Relaxed crystal structures

LiMn2GeN (P4/mmm), relaxed in r2SCAN:
{"group": "P4/mmm", "cell": {"a": 3.951, "c": 3.862}, "sites": [["Li", "1a", 0, 0, 0], ["Mn", "2e", 0, 0.5, 0.5], ["Ge", "1c", 0.5, 0.5, 0], ["N", "1b", 0, 0, 0.5]]}

Li2SrMn2N2 (I41/amd), relaxed in r2SCAN:
{"group": "I4_1/amd", "origin": 1, "cell": {"a": 3.764, "c": 28.335}, "sites": [["Sr", "4a", 0, 0, 0], ["Li", "8e", 0, 0, 0.1024], ["Mn", "8e", 0, 0, 0.4259], ["N", "8e", 0, 0, 0.1782]]}

LiMn2GaN (P4/mmm), relaxed in r2SCAN:
{"group": "P4/mmm", "cell": {"a": 3.919, "c": 3.898}, "sites": [["Li", "1a", 0, 0, 0], ["Mn", "2e", 0, 0.5, 0.5], ["Ga", "1c", 0.5, 0.5, 0], ["N", "1b", 0, 0, 0.5]]}

MgMn2GeN (P4/mmm), relaxed in r2SCAN:
{"group": "P4/mmm", "cell": {"a": 4.08, "c": 4.132}, "sites": [["Mg", "1a", 0, 0, 0], ["Mn", "2e", 0, 0.5, 0.5], ["Ge", "1c", 0.5, 0.5, 0], ["N", "1b", 0, 0, 0.5]]}

LiMn2PdN (P4/mmm), relaxed in r2SCAN:
{"group": "P4/mmm", "cell": {"a": 3.925, "c": 3.899}, "sites": [["Li", "1a", 0, 0, 0], ["Mn", "2e", 0, 0.5, 0.5], ["Pd", "1c", 0.5, 0.5, 0], ["N", "1b", 0, 0, 0.5]]}

LiMn2AgN (P4/mmm), relaxed in r2SCAN:
{"group": "P4/mmm", "cell": {"a": 3.947, "c": 4.181}, "sites": [["Li", "1a", 0, 0, 0], ["Mn", "2e", 0, 0.5, 0.5], ["Ag", "1c", 0.5, 0.5, 0], ["N", "1b", 0, 0, 0.5]]}

LiMn2AsN (P4/mmm), relaxed in r2SCAN:
{"group": "P4/mmm", "cell": {"a": 4.018, "c": 3.937}, "sites": [["Li", "1a", 0, 0, 0], ["Mn", "2e", 0, 0.5, 0.5], ["As", "1c", 0.5, 0.5, 0], ["N", "1b", 0, 0, 0.5]]}

LiMn2CuN (P4/mmm), relaxed in PBE:
{"group": "P4/mmm", "cell": {"a": 3.765, "c": 3.925}, "sites": [["Li", "1a", 0, 0, 0], ["Mn", "2e", 0, 0.5, 0.5], ["Cu", "1c", 0.5, 0.5, 0], ["N", "1b", 0, 0, 0.5]]}

LiMn2SnN (P4/mmm), relaxed in PBE:
{"group": "P4/mmm", "cell": {"a": 3.88, "c": 4.188}, "sites": [["Li", "1a", 0, 0, 0], ["Mn", "2e", 0, 0.5, 0.5], ["Sn", "1c", 0.5, 0.5, 0], ["N", "1b", 0, 0, 0.5]]}

LiMn2SnN (P4/mmm), relaxed in r2SCAN:
{"group": "P4/mmm", "cell": {"a": 4.039, "c": 4.117}, "sites": [["Li", "1a", 0, 0, 0], ["Mn", "2e", 0, 0.5, 0.5], ["Sn", "1c", 0.5, 0.5, 0], ["N", "1b", 0, 0, 0.5]]}

LiMn2RhN (P4/mmm), relaxed in r2SCAN:
{"group": "P4/mmm", "cell": {"a": 3.866, "c": 3.844}, "sites": [["Li", "1a", 0, 0, 0], ["Mn", "2e", 0, 0.5, 0.5], ["Rh", "1c", 0.5, 0.5, 0], ["N", "1b", 0, 0, 0.5]]}

LiMn2ZnN (P4/mmm), relaxed in r2SCAN:
{"group": "P4/mmm", "cell": {"a": 3.905, "c": 4.017}, "sites": [["Li", "1a", 0, 0, 0], ["Mn", "2e", 0, 0.5, 0.5], ["Zn", "1c", 0.5, 0.5, 0], ["N", "1b", 0, 0, 0.5]]}

MgMn2GaN (P4/mmm), relaxed in r2SCAN:
{"group": "P4/mmm", "cell": {"a": 4.041, "c": 4.128}, "sites": [["Mg", "1a", 0, 0, 0], ["Mn", "2e", 0, 0.5, 0.5], ["Ga", "1c", 0.5, 0.5, 0], ["N", "1b", 0, 0, 0.5]]}
